Relaxed point defects in HfW2O8 (P2/c)

Each is one defect in a periodic cell, named by the atoms that it adds and removes. Nearby atoms may have rearranged, and its site needn't be the most stable one. Unless it was free, the lattice is the bulk crystal's, which may come from another functional.

One O vacancy (Hf8O63W16, charge +2), loosely relaxed in r2SCAN:
87
Lattice="0.0897 5.8645 9.5451 -0.0897 5.8645 -9.5451 -9.8925 5.8645 -0.0099" pbc="T T T"
Hf -1.244 6.835 -7.176
O -0.646 5.272 -5.962
O -3.022 6.762 -6.02
O -7.882 12.617 -5.971
O -5.5 8.083 -5.89
O -5.601 11.104 -5.95
O -7.799 9.478 -5.805
O -0.396 8.157 -5.695
O -2.69 9.132 -5.417
W -1.323 3.977 -4.928
W -3.983 7.783 -4.922
W -6.356 9.897 -4.867
W -8.576 13.581 -4.629
O -7.151 8.203 -3.758
O -9.562 9.431 -3.77
O -4.612 9.403 -3.835
O -2.036 4.947 -3.574
O -4.19 6.632 -3.596
O -7.044 10.874 -3.552
O -9.334 12.347 -3.581
O -1.982 10.626 -3.477
Hf -3.692 4.871 -2.372
Hf -8.76 10.754 -2.352
Hf -3.758 10.766 -2.388
O -5.436 10.741 -1.258
O -5.39 4.922 -1.22
O -0.511 4.924 -1.168
O -7.991 6.514 -1.188
O -3.054 6.475 -1.194
O -0.433 10.816 -1.223
O -3.111 12.316 -1.173
O -8.064 12.351 -1.201
O -5.238 8.148 -1.064
O -0.315 8.201 -1.085
O -5.232 14.037 -1.059
O -0.319 2.293 -1.03
O -2.866 3.566 -0.981
O -7.836 9.412 -1.028
O -2.859 9.43 -1.025
O -7.798 15.308 -1.004
W -8.721 7.788 -0.16
W -3.738 7.765 -0.173
W -8.733 13.657 -0.19
W -3.78 13.613 -0.131
W -6.116 3.961 0.142
W -6.13 9.756 0.102
W -1.19 9.871 0.115
W -1.224 3.963 0.2
O -2.113 2.299 1.035
O -7.02 8.139 0.98
O -2.095 8.196 0.976
O -4.656 9.429 1.027
O -7.052 14.032 0.958
O -9.624 15.298 1.022
O -4.646 3.543 1.054
O -9.618 9.406 1.059
O -6.914 11.024 1.113
O -6.776 5.252 1.18
O -1.862 5.263 1.239
O -9.399 6.804 1.214
O -4.441 6.812 1.199
O -1.851 11.158 1.171
O -9.433 12.693 1.185
O -4.557 12.66 1.202
Hf -6.341 12.574 2.228
Hf -1.233 6.937 2.347
Hf -6.114 6.836 2.363
O -7.886 12.691 3.547
O -0.59 5.284 3.589
O -2.876 6.813 3.57
O -5.542 11.133 3.558
O -7.663 9.387 3.734
O -2.702 9.426 3.706
O -5.266 8.167 3.767
O -0.336 8.175 3.782
W -6.164 9.825 4.603
W -1.014 3.999 4.702
W -3.602 7.781 4.916
W -8.576 13.651 4.919
O -4.494 9.471 5.745
O -7.034 8.151 5.83
O -2.131 8.199 5.824
O -9.395 9.448 5.794
O -4.251 6.466 5.944
O -9.22 12.342 5.945
O -6.874 10.793 5.962
Hf -8.493 10.812 7.206

One O vacancy (Hf8O63W16, charge +1, atomic moments summing to 0.9 μB), loosely relaxed in r2SCAN:
87
Lattice="0.0897 5.8645 9.5451 -0.0897 5.8645 -9.5451 -9.8925 5.8645 -0.0099" pbc="T T T"
Hf -1.291 6.827 -7.149
O -0.62 5.245 -5.972
O -2.932 6.718 -6
O -5.612 11.134 -5.97
O -7.891 12.626 -5.968
O -5.508 8.171 -5.812
O -7.81 9.462 -5.804
O -0.376 8.161 -5.709
O -2.688 9.152 -5.515
W -1.321 3.971 -4.935
W -6.341 9.902 -4.9
W -3.929 7.726 -4.841
W -8.59 13.587 -4.624
O -9.575 9.426 -3.77
O -4.663 9.439 -3.829
O -7.188 8.206 -3.724
O -2.034 4.933 -3.574
O -4.255 6.535 -3.565
O -7.051 10.859 -3.557
O -9.334 12.348 -3.574
O -2.005 10.609 -3.497
Hf -3.703 4.866 -2.382
Hf -8.737 10.736 -2.364
Hf -3.778 10.721 -2.422
O -5.396 4.916 -1.221
O -0.503 4.929 -1.174
O -8.001 6.509 -1.19
O -3.068 6.469 -1.186
O -5.433 10.77 -1.239
O -0.44 10.802 -1.236
O -8.055 12.341 -1.198
O -3.119 12.309 -1.191
O -5.245 8.163 -1.069
O -0.304 8.186 -1.086
O -5.231 14.038 -1.053
O -0.304 2.31 -1.032
O -2.858 3.557 -0.983
O -7.824 9.435 -1.006
O -2.861 9.423 -1.034
O -7.8 15.304 -1.005
W -3.755 7.769 -0.178
W -8.721 13.648 -0.186
W -3.76 13.609 -0.15
W -8.716 7.782 -0.144
W -6.117 3.962 0.146
W -6.138 9.805 0.124
W -1.191 9.855 0.108
W -1.214 3.964 0.19
O -2.099 2.295 1.019
O -7.028 8.166 0.987
O -2.099 8.192 0.97
O -4.656 9.429 1.026
O -7.047 14.033 0.969
O -9.622 15.291 1.017
O -4.65 3.554 1.058
O -9.612 9.416 1.062
O -6.783 5.264 1.17
O -1.865 5.263 1.225
O -9.399 6.808 1.212
O -4.457 6.817 1.197
O -6.858 11.085 1.154
O -1.84 11.148 1.155
O -9.438 12.69 1.183
O -4.515 12.676 1.212
Hf -1.235 6.929 2.345
Hf -6.256 12.658 2.301
Hf -6.13 6.856 2.359
O -0.591 5.298 3.575
O -2.884 6.808 3.56
O -5.529 11.136 3.569
O -7.864 12.688 3.555
O -7.656 9.395 3.726
O -2.707 9.418 3.707
O -5.269 8.17 3.763
O -0.343 8.168 3.777
W -6.164 9.827 4.605
W -1.051 3.99 4.66
W -3.604 7.773 4.912
W -8.574 13.647 4.92
O -4.499 9.45 5.749
O -7.039 8.161 5.827
O -2.134 8.183 5.821
O -9.413 9.443 5.779
O -4.255 6.46 5.939
O -9.232 12.33 5.94
O -6.881 10.791 5.964
Hf -8.51 10.807 7.193

One Hf vacancy (Hf7O64W16, charge -4), loosely relaxed in r2SCAN:
87
Lattice="0.0897 5.8645 9.5451 -0.0897 5.8645 -9.5451 -9.8925 5.8645 -0.0099" pbc="T T T"
O -5.618 11.136 -5.963
O -7.917 12.687 -5.965
O -0.55 5.132 -5.928
O -3.084 6.677 -5.923
O -5.379 8.18 -5.771
O -7.739 9.411 -5.812
O -2.847 9.41 -5.82
O -0.336 8.293 -5.675
W -1.303 3.964 -4.954
W -6.264 9.858 -4.891
W -3.677 7.71 -4.701
W -8.702 13.647 -4.637
O -2.202 8.174 -3.754
O -9.542 9.405 -3.766
O -4.644 9.497 -3.764
O -7.158 8.185 -3.716
O -2.063 4.935 -3.588
O -7.039 10.817 -3.576
O -9.323 12.358 -3.566
O -4.418 6.514 -3.545
Hf -3.72 4.916 -2.443
Hf -8.732 10.74 -2.354
Hf -3.675 10.74 -2.436
O -5.413 4.946 -1.217
O -0.496 4.91 -1.227
O -7.987 6.515 -1.247
O -3.1 6.484 -1.183
O -5.369 10.818 -1.216
O -0.45 10.8 -1.194
O -8.018 12.337 -1.175
O -3.083 12.357 -1.225
O -2.881 3.609 -1.088
O -0.266 8.114 -1.08
O -5.249 8.185 -1.074
O -0.312 2.306 -1.025
O -2.865 9.405 -1.025
O -7.763 9.496 -1.027
O -5.229 14.088 -1.038
O -7.799 15.292 -0.991
W -3.773 7.778 -0.157
W -3.704 13.646 -0.152
W -8.729 7.709 -0.09
W -8.71 13.636 -0.143
W -6.105 3.953 0.125
W -6.143 9.859 0.1
W -1.188 3.893 0.171
W -1.211 9.83 0.172
O -2.178 2.427 0.895
O -2.103 8.116 0.984
O -7.027 8.181 0.982
O -9.561 9.409 1.03
O -4.667 9.412 1.02
O -7.011 14.021 1.006
O -4.643 3.579 1.061
O -9.318 6.674 1.133
O -1.964 10.999 1.145
O -9.596 15.231 1.05
O -6.785 5.24 1.182
O -1.828 5.244 1.181
O -4.509 6.811 1.197
O -6.788 11.136 1.174
O -9.414 12.645 1.211
O -4.488 12.685 1.176
Hf -1.213 6.826 2.382
Hf -6.203 6.857 2.368
Hf -6.115 12.722 2.386
O -2.901 6.78 3.546
O -0.597 5.244 3.584
O -5.53 11.106 3.574
O -7.807 12.674 3.56
O -5.306 8.156 3.75
O -7.674 9.445 3.693
O -2.72 9.365 3.704
O -0.321 8.115 3.781
W -1.237 3.894 4.594
W -6.211 9.818 4.629
W -3.608 7.772 4.898
W -8.544 13.642 4.913
O -4.517 9.428 5.745
O -2.159 8.115 5.845
O -7.088 8.225 5.794
O -9.436 9.475 5.842
O -4.298 6.473 5.93
O -9.218 12.347 5.937
O -1.929 4.912 5.991
O -6.904 10.812 5.97
Hf -8.595 10.78 7.198

One Hf vacancy (Hf7O64W16, charge -3, atomic moments summing to 0.8 μB), loosely relaxed in r2SCAN:
87
Lattice="0.0897 5.8645 9.5451 -0.0897 5.8645 -9.5451 -9.8925 5.8645 -0.0099" pbc="T T T"
O -5.605 11.128 -5.958
O -7.913 12.685 -5.978
O -0.556 5.155 -5.924
O -3.058 6.663 -5.921
O -5.369 8.164 -5.78
O -7.725 9.408 -5.815
O -2.834 9.393 -5.825
O -0.34 8.285 -5.685
W -1.3 3.977 -4.95
W -6.256 9.85 -4.887
W -3.701 7.706 -4.716
W -8.692 13.643 -4.644
O -2.178 8.142 -3.773
O -9.534 9.411 -3.764
O -4.622 9.478 -3.768
O -7.151 8.183 -3.717
O -2.06 4.946 -3.582
O -4.407 6.518 -3.553
O -2.03 10.724 -3.554
O -7.023 10.813 -3.573
O -9.321 12.358 -3.572
Hf -3.714 4.902 -2.431
Hf -8.722 10.752 -2.362
Hf -3.686 10.752 -2.427
O -5.412 4.945 -1.217
O -0.487 4.864 -1.228
O -7.999 6.518 -1.238
O -3.099 6.486 -1.193
O -5.386 10.813 -1.219
O -0.455 10.811 -1.2
O -8.027 12.341 -1.178
O -3.085 12.357 -1.218
O -2.88 3.608 -1.07
O -0.271 8.13 -1.086
O -5.256 8.183 -1.073
O -0.334 2.278 -1.005
O -2.874 9.411 -1.027
O -7.784 9.479 -1.023
O -5.229 14.082 -1.035
O -7.801 15.3 -0.992
W -3.774 7.778 -0.164
W -8.706 7.705 -0.075
W -8.716 13.644 -0.148
W -3.714 13.642 -0.145
W -6.11 3.96 0.129
W -6.151 9.85 0.097
W -1.205 3.906 0.197
W -1.215 9.842 0.168
O -2.173 2.42 0.905
O -2.111 8.13 0.979
O -7.037 8.165 0.991
O -9.572 9.395 1.034
O -4.681 9.409 1.023
O -7.02 14.027 1
O -4.648 3.578 1.062
O -9.343 6.664 1.134
O -1.957 11.02 1.142
O -9.606 15.24 1.05
O -6.788 5.251 1.183
O -1.83 5.264 1.19
O -4.499 6.809 1.192
O -6.801 11.128 1.169
O -9.419 12.653 1.206
O -4.491 12.684 1.19
Hf -6.173 6.849 2.383
Hf -1.212 6.872 2.381
Hf -6.145 12.714 2.37
O -2.897 6.788 3.55
O -0.594 5.265 3.575
O -5.527 11.117 3.573
O -7.816 12.673 3.564
O -7.667 9.444 3.692
O -2.711 9.375 3.703
O -0.313 8.128 3.786
O -5.297 8.162 3.756
W -1.217 3.906 4.565
W -6.206 9.826 4.626
W -3.602 7.78 4.903
W -8.544 13.642 4.92
O -4.516 9.436 5.746
O -2.154 8.131 5.85
O -7.088 8.22 5.792
O -9.437 9.474 5.823
O -4.29 6.476 5.932
O -9.219 12.35 5.946
O -6.906 10.811 5.97
Hf -8.602 10.767 7.187

One W vacancy (Hf8O64W15, charge -6), loosely relaxed in r2SCAN:
87
Lattice="0.0897 5.8645 9.5451 -0.0897 5.8645 -9.5451 -9.8925 5.8645 -0.0099" pbc="T T T"
Hf -1.292 6.848 -7.175
O -2.974 6.747 -6.011
O -5.639 11.163 -5.977
O -0.646 5.292 -5.934
O -2.824 9.34 -5.897
O -7.783 9.476 -5.862
O -5.392 8.155 -5.824
O -0.378 8.179 -5.844
W -6.259 9.819 -5.014
W -1.298 3.997 -4.863
W -8.595 13.673 -4.783
W -3.707 7.768 -4.684
O -4.59 9.422 -3.901
O -7.181 8.198 -3.792
O -2.217 8.165 -3.787
O -9.482 9.509 -3.699
O -9.212 12.365 -3.707
O -2.227 10.775 -3.606
O -1.965 4.982 -3.482
O -4.328 6.545 -3.536
O -6.87 10.767 -3.537
Hf -8.547 10.852 -2.389
Hf -4.027 10.522 -2.21
Hf -3.497 5.209 -2.093
O -5.124 8.892 -1.353
O -7.957 6.453 -1.315
O -0.363 4.832 -1.218
O -5.342 4.963 -1.178
O -0.334 10.882 -1.167
O -3.13 12.305 -1.205
O -0.303 2.205 -1.143
O -0.307 8.273 -1.112
O -2.657 9.692 -1.092
O -8.14 12.415 -1.149
O -5.276 14.032 -1.075
O -2.844 3.428 -1.039
O -7.816 9.414 -1.024
O -7.734 15.339 -1.046
O -2.721 6.266 -0.858
O -5.432 11.196 -0.894
W -8.705 7.639 -0.216
W -3.809 13.567 -0.182
W -1.151 3.776 0.005
W -6.073 9.667 0.014
W -8.886 13.654 0.008
W -6.139 3.991 0.109
W -1.266 9.827 0.123
O -7.094 8.009 0.815
O -2.09 2.138 0.93
O -9.49 15.3 0.95
O -4.681 3.491 1.028
O -9.591 9.219 0.982
O -7.11 13.994 0.99
O -9.425 6.66 1.115
O -2.001 8.438 1.135
O -9.819 12.626 1.111
O -1.938 4.786 1.219
O -6.681 5.324 1.157
O -6.837 11.025 1.18
O -1.831 11.15 1.2
O -4.503 12.641 1.235
O -5.056 9.037 1.357
O -4.104 6.525 1.569
Hf -2.178 6.651 1.888
Hf -5.806 7.089 2.206
Hf -6.246 12.548 2.257
O -0.815 5.328 3.515
O -7.682 6.895 3.476
O -7.871 12.702 3.511
O -5.461 11.14 3.624
O -7.576 9.456 3.702
O -2.869 6.873 3.774
O -5.236 8.156 3.89
O -0.315 8.293 3.918
O -2.73 9.481 3.856
W -1.313 4.049 4.616
W -6.11 9.859 4.699
W -8.612 13.646 4.881
W -3.619 7.799 5.141
O -9.502 9.498 5.656
O -7.127 8.275 5.831
O -4.538 9.432 5.84
O -9.221 12.325 5.919
O -2.109 8.234 5.979
O -6.885 10.865 5.974
O -4.317 6.473 6.095
Hf -8.623 10.653 7.154

One W vacancy (Hf8O64W15, charge -5, atomic moments summing to 0.8 μB), loosely relaxed in r2SCAN:
87
Lattice="0.0897 5.8645 9.5451 -0.0897 5.8645 -9.5451 -9.8925 5.8645 -0.0099" pbc="T T T"
Hf -1.301 6.854 -7.174
O -2.986 6.756 -6.024
O -5.613 11.166 -5.982
O -0.671 5.273 -5.935
O -2.817 9.338 -5.889
O -7.79 9.492 -5.865
O -5.397 8.168 -5.83
O -0.383 8.166 -5.838
W -6.264 9.832 -5.023
W -1.307 3.967 -4.88
W -8.593 13.654 -4.794
W -3.722 7.768 -4.698
O -4.597 9.415 -3.896
O -7.186 8.195 -3.795
O -2.239 8.15 -3.779
O -9.504 9.495 -3.716
O -9.211 12.343 -3.722
O -4.366 6.497 -3.6
O -2.225 10.755 -3.589
O -2.009 4.967 -3.49
O -6.883 10.763 -3.541
Hf -8.554 10.844 -2.388
Hf -3.641 5.029 -2.293
Hf -4.022 10.504 -2.191
O -0.416 4.862 -1.253
O -7.97 6.451 -1.297
O -5.132 8.874 -1.344
O -5.338 4.943 -1.2
O -0.337 10.849 -1.167
O -3.112 12.308 -1.188
O -0.287 2.228 -1.13
O -0.334 8.23 -1.085
O -2.661 9.666 -1.061
O -8.145 12.403 -1.146
O -5.264 14.034 -1.07
O -2.855 3.467 -1.043
O -2.897 6.395 -1.048
O -7.812 9.425 -1.015
O -7.732 15.33 -1.049
O -5.416 11.187 -0.893
W -8.687 7.656 -0.2
W -3.793 13.575 -0.174
W -1.134 3.789 0.004
W -6.056 9.664 0.022
W -8.878 13.654 0.009
W -6.139 3.966 0.126
W -1.267 9.815 0.142
O -7.062 8 0.821
O -2.082 2.184 0.94
O -9.466 15.301 0.936
O -4.662 3.509 1.026
O -9.579 9.266 0.987
O -7.083 14.015 0.988
O -1.907 4.932 1.113
O -6.623 5.342 1.143
O -9.425 6.69 1.13
O -1.953 8.423 1.184
O -6.824 11.032 1.183
O -1.829 11.155 1.202
O -9.765 12.642 1.169
O -4.492 12.659 1.239
O -5.018 9.044 1.357
O -3.969 6.57 1.559
Hf -2.027 6.685 2.073
Hf -5.702 7.088 2.181
Hf -6.244 12.546 2.256
O -0.816 5.328 3.532
O -7.655 6.912 3.466
O -7.876 12.713 3.505
O -5.468 11.136 3.617
O -7.612 9.477 3.69
O -2.918 6.811 3.862
O -5.232 8.167 3.908
O -0.355 8.257 3.9
O -2.745 9.443 3.861
W -1.308 4.033 4.638
W -6.151 9.857 4.668
W -8.609 13.642 4.884
W -3.655 7.781 5.19
O -9.509 9.484 5.668
O -7.125 8.276 5.815
O -4.546 9.457 5.866
O -9.221 12.324 5.917
O -2.135 8.227 6.004
O -6.887 10.862 5.965
O -4.351 6.469 6.15
Hf -8.622 10.652 7.157

One interstitial O atom (Hf8O65W16, charge -2), loosely relaxed in r2SCAN:
89
Lattice="0.0897 5.8645 9.5451 -0.0897 5.8645 -9.5451 -9.8925 5.8645 -0.0099" pbc="T T T"
Hf -0.924 6.915 -7.404
O -2.764 6.877 -6.078
O -0.619 5.268 -6.032
O -5.691 11.136 -5.908
O -5.309 8.14 -5.768
O -7.691 9.322 -5.819
O -2.752 9.45 -5.836
O -0.345 8.142 -5.691
O -7.887 12.452 -5.557
W -1.31 3.976 -5.016
W -3.593 7.748 -4.767
W -6.271 9.846 -4.836
W -8.694 13.557 -4.4
O -9.54 9.425 -3.882
O -4.578 9.445 -3.796
O -4.255 6.438 -3.71
O -7.165 8.107 -3.691
O -2.199 8.213 -3.735
O -1.997 4.895 -3.594
O -7.115 10.688 -3.495
O -9.398 12.305 -3.367
Hf -3.699 4.907 -2.439
Hf -3.646 10.677 -2.394
Hf -8.872 10.509 -2.227
O -5.398 4.883 -1.258
O -9.872 8.823 -1.307
O -7.99 6.554 -1.17
O -0.43 10.689 -1.221
O -5.318 10.864 -1.23
O -3.041 12.316 -1.168
O -0.578 5.28 -1.05
O -3.183 6.437 -1.133
O -5.195 8.244 -1.063
O -8.031 12.239 -1.142
O -2.807 3.573 -1.028
O -0.26 8.109 -1.04
O -2.813 9.396 -0.992
O -5.184 14.027 -1.034
O -7.79 15.269 -0.99
O -7.649 9.463 -0.943
W -8.67 13.571 -0.163
W -3.815 7.737 -0.055
W -8.659 7.813 -0.063
W -3.707 13.586 -0.103
O -0.338 1.054 0.134
W -6.084 3.913 0.117
W -1.213 4.012 0.095
W -6.038 9.914 0.135
W -1.174 9.773 0.158
O -6.921 8.287 0.95
O -2.164 2.371 1.025
O -4.617 3.538 1.05
O -2.089 8.102 1
O -4.555 9.47 1.038
O -6.996 13.998 0.989
O -9.724 9.293 1.136
O -9.585 15.221 1.054
O -6.752 5.185 1.175
O -1.871 5.222 1.246
O -4.66 6.853 1.249
O -1.781 11.063 1.222
O -6.756 11.167 1.191
O -9.392 12.636 1.225
O -4.472 12.636 1.225
O -8.625 6.951 1.753
Hf -6.555 6.84 2.402
Hf -1.176 6.814 2.385
Hf -6.165 12.732 2.421
O -2.88 6.797 3.532
O -0.502 5.245 3.592
O -5.558 11.067 3.576
O -7.845 12.611 3.575
O -0.331 8.156 3.746
O -7.64 9.242 3.717
O -2.714 9.438 3.661
O -5.333 8.097 3.799
W -1.171 3.947 4.627
W -6.196 9.761 4.622
W -3.633 7.73 4.887
W -8.543 13.622 4.921
O -4.509 9.42 5.742
O -2.147 8.182 5.759
O -9.451 9.456 5.834
O -6.921 10.786 5.944
O -1.901 4.947 5.961
O -4.234 6.439 5.954
O -7.112 8.216 5.981
O -9.24 12.352 5.979
Hf -8.54 10.79 7.196

One interstitial O atom (Hf8O65W16, charge -1, atomic moments summing to 0.9 μB), loosely relaxed in r2SCAN:
89
Lattice="0.0897 5.8645 9.5451 -0.0897 5.8645 -9.5451 -9.8925 5.8645 -0.0099" pbc="T T T"
Hf -1.032 6.918 -7.315
O -2.807 6.884 -6.062
O -0.638 5.275 -6.012
O -5.673 11.138 -5.908
O -5.322 8.154 -5.761
O -7.7 9.343 -5.815
O -2.754 9.457 -5.831
O -0.365 8.144 -5.7
O -7.913 12.501 -5.666
W -1.323 3.971 -5.001
W -6.276 9.847 -4.841
W -3.618 7.763 -4.728
W -8.683 13.567 -4.427
O -9.546 9.424 -3.867
O -4.581 9.441 -3.788
O -4.273 6.446 -3.688
O -7.169 8.125 -3.687
O -2.208 8.221 -3.723
O -2.01 4.896 -3.588
O -7.106 10.707 -3.499
O -9.371 12.292 -3.406
Hf -3.71 4.891 -2.438
Hf -3.633 10.681 -2.398
Hf -8.85 10.524 -2.257
O -5.407 4.878 -1.26
O -9.872 8.721 -1.285
O -7.995 6.581 -1.159
O -0.438 10.688 -1.223
O -5.303 10.882 -1.214
O -8.037 12.242 -1.158
O -3.026 12.317 -1.183
O -0.562 5.219 -1.069
O -3.182 6.434 -1.138
O -5.193 14.018 -1.056
O -2.809 3.569 -1.025
O -0.267 8.106 -1.041
O -5.204 8.252 -1.039
O -2.817 9.39 -0.992
O -7.794 15.27 -0.995
O -7.645 9.489 -0.933
W -8.676 13.569 -0.17
W -3.796 7.739 -0.067
W -8.598 7.884 -0.083
W -3.72 13.585 -0.131
W -6.091 3.908 0.113
W -1.223 4.013 0.119
W -6.006 9.932 0.147
O -0.279 0.986 0.239
W -1.176 9.772 0.165
O -2.143 2.347 0.999
O -4.615 3.528 1.033
O -2.087 8.101 0.999
O -6.933 8.286 0.983
O -6.998 13.997 0.983
O -9.705 9.305 1.12
O -4.543 9.479 1.058
O -9.587 15.223 1.055
O -6.744 5.191 1.173
O -1.804 11.053 1.231
O -6.753 11.168 1.197
O -9.397 12.63 1.216
O -4.47 12.639 1.207
O -1.881 5.221 1.251
O -4.625 6.854 1.254
O -8.717 6.898 1.667
Hf -6.452 6.817 2.403
Hf -1.169 6.826 2.394
Hf -6.156 12.742 2.42
O -2.874 6.795 3.537
O -0.497 5.247 3.588
O -5.551 11.079 3.577
O -7.837 12.626 3.576
O -7.65 9.272 3.725
O -2.717 9.434 3.664
O -5.325 8.098 3.789
O -0.329 8.159 3.753
W -1.175 3.957 4.625
W -6.192 9.771 4.614
W -3.63 7.726 4.891
W -8.544 13.623 4.922
O -4.511 9.416 5.739
O -2.146 8.18 5.767
O -9.442 9.442 5.826
O -1.893 4.959 5.963
O -4.236 6.433 5.952
O -7.095 8.176 5.951
O -6.923 10.766 5.953
O -9.232 12.35 5.981
Hf -8.551 10.786 7.194

One interstitial O atom (Hf8O65W16, charge -3, atomic moments summing to 0.9 μB), loosely relaxed in r2SCAN:
89
Lattice="0.0897 5.8645 9.5451 -0.0897 5.8645 -9.5451 -9.8925 5.8645 -0.0099" pbc="T T T"
Hf -0.911 6.908 -7.405
O -2.77 6.875 -6.068
O -0.622 5.261 -6.034
O -5.691 11.132 -5.905
O -5.306 8.136 -5.768
O -7.695 9.332 -5.818
O -2.746 9.445 -5.821
O -0.343 8.141 -5.684
O -7.879 12.46 -5.534
W -1.315 3.964 -5.026
W -3.592 7.752 -4.757
W -6.272 9.845 -4.826
W -8.693 13.574 -4.388
O -9.543 9.435 -3.89
O -4.577 9.449 -3.792
O -4.255 6.442 -3.702
O -7.164 8.117 -3.701
O -2.194 8.214 -3.726
O -2.008 4.893 -3.615
O -7.11 10.695 -3.493
O -9.395 12.316 -3.365
Hf -3.689 4.898 -2.43
Hf -3.639 10.697 -2.383
Hf -8.888 10.506 -2.211
O -5.398 4.884 -1.265
O -9.862 8.819 -1.316
O -7.992 6.54 -1.183
O -0.437 10.682 -1.231
O -5.318 10.864 -1.228
O -3.052 12.32 -1.171
O -2.832 3.553 -1.057
O -0.614 5.288 -1.118
O -3.191 6.439 -1.131
O -5.199 8.243 -1.058
O -8.033 12.238 -1.139
O -0.268 8.111 -1.031
O -2.815 9.399 -0.996
O -7.624 9.463 -0.962
O -5.2 14.027 -1.035
O -7.791 15.267 -0.984
W -8.674 13.569 -0.158
W -3.711 13.605 -0.1
W -3.819 7.736 -0.046
W -8.661 7.83 -0.03
W -6.09 3.905 0.1
W -1.191 3.995 0.056
W -6.04 9.907 0.129
O -0.332 1.045 0.153
W -1.173 9.77 0.154
O -2.169 2.366 1.02
O -4.622 3.523 1.043
O -2.096 8.111 1.001
O -6.914 8.285 0.963
O -4.549 9.464 1.032
O -6.998 13.989 0.991
O -9.679 9.283 1.11
O -9.583 15.227 1.054
O -6.747 5.169 1.177
O -1.833 5.244 1.246
O -1.786 11.057 1.219
O -6.754 11.16 1.192
O -9.387 12.64 1.23
O -4.466 12.631 1.228
O -4.66 6.848 1.253
O -8.622 6.922 1.802
Hf -6.582 6.824 2.403
Hf -1.2 6.78 2.362
Hf -6.148 12.727 2.416
O -2.892 6.789 3.537
O -0.497 5.245 3.61
O -5.555 11.064 3.576
O -7.835 12.619 3.564
O -0.335 8.153 3.738
O -7.645 9.249 3.721
O -2.723 9.428 3.652
O -5.338 8.1 3.803
W -1.162 3.945 4.642
W -6.2 9.764 4.629
W -3.639 7.731 4.882
W -8.544 13.634 4.9
O -4.512 9.424 5.742
O -2.149 8.179 5.756
O -9.449 9.465 5.839
O -6.92 10.792 5.944
O -1.905 4.951 5.969
O -4.245 6.444 5.955
O -7.102 8.228 5.986
O -9.237 12.365 5.963
Hf -8.522 10.848 7.226

One interstitial Hf atom (Hf9O64W16, charge +4), loosely relaxed in r2SCAN:
89
Lattice="0.0897 5.8645 9.5451 -0.0897 5.8645 -9.5451 -9.8925 5.8645 -0.0099" pbc="T T T"
O -4.794 9.305 -8.437
Hf -1.262 6.83 -7.18
O -0.636 5.245 -5.953
O -2.928 6.837 -5.982
O -5.626 11.121 -5.977
O -7.967 12.691 -6.01
O -7.646 9.248 -5.893
O -5.268 8.173 -5.765
O -0.396 8.214 -5.806
O -2.781 9.487 -5.842
W -1.283 3.926 -4.943
W -6.231 9.816 -4.936
W -3.64 7.78 -4.621
W -8.681 13.625 -4.638
O -7.112 8.079 -3.766
O -2.141 8.254 -3.757
O -9.493 9.352 -3.816
O -4.579 9.446 -3.795
O -2.035 4.849 -3.581
O -4.316 6.485 -3.609
O -7.033 10.729 -3.608
O -9.302 12.344 -3.58
Hf -3.73 4.886 -2.419
Hf -8.698 10.706 -2.427
Hf -3.731 10.807 -2.44
O -3.14 6.488 -1.254
O -5.407 4.838 -1.215
O -0.502 4.927 -1.22
O -8.035 6.472 -1.236
O -0.365 10.687 -1.153
O -5.408 10.885 -1.22
O -8.04 12.292 -1.18
O -3.035 12.355 -1.231
O -0.303 8.074 -1.059
O -5.335 8.265 -1.103
O -0.279 2.382 -0.984
O -2.883 3.592 -0.968
O -7.802 9.458 -1.012
O -2.874 9.456 -1.043
O -5.218 13.986 -1.045
O -7.841 15.213 -0.965
W -3.854 7.744 -0.219
W -8.664 7.756 -0.182
W -8.711 13.583 -0.178
W -3.742 13.581 -0.151
W -1.286 3.991 0.091
W -6.099 9.845 0.06
W -1.274 9.776 0.094
W -6.14 3.908 0.155
O -2.277 8.156 0.904
O -2.073 2.302 0.993
O -7.057 8.213 0.987
O -4.667 9.442 0.998
O -7.068 13.972 1.003
O -1.802 5.31 1.146
O -4.578 6.78 1.102
O -9.582 9.51 1.108
O -6.813 5.216 1.161
O -9.388 6.828 1.186
O 0.009 9.023 1.196
O -1.807 11.094 1.151
O -9.348 12.398 1.227
O -4.455 12.535 1.16
O -6.895 11.084 1.251
Hf -1.199 7.139 2.255
Hf -6.21 6.828 2.363
Hf -8.614 10.741 2.365
Hf -6.015 12.858 2.383
O -0.419 5.237 3.484
O -2.785 6.726 3.489
O -7.832 12.467 3.469
O -2.621 9.337 3.618
O -7.654 9.5 3.618
O -5.513 11.12 3.572
O -5.262 8.151 3.712
O -0.264 8.13 3.777
W -1.249 3.995 4.632
W -6.052 9.817 4.648
W -3.552 7.707 4.801
W -8.504 13.584 4.893
O -7.067 8.234 5.708
O -4.457 9.432 5.685
O -9.44 9.457 5.733
O -2.12 8.128 5.759
O -1.923 5.001 5.948
O -4.274 6.466 5.866
O -9.174 12.282 5.901
O -6.829 10.771 5.956
Hf -8.532 10.71 7.138
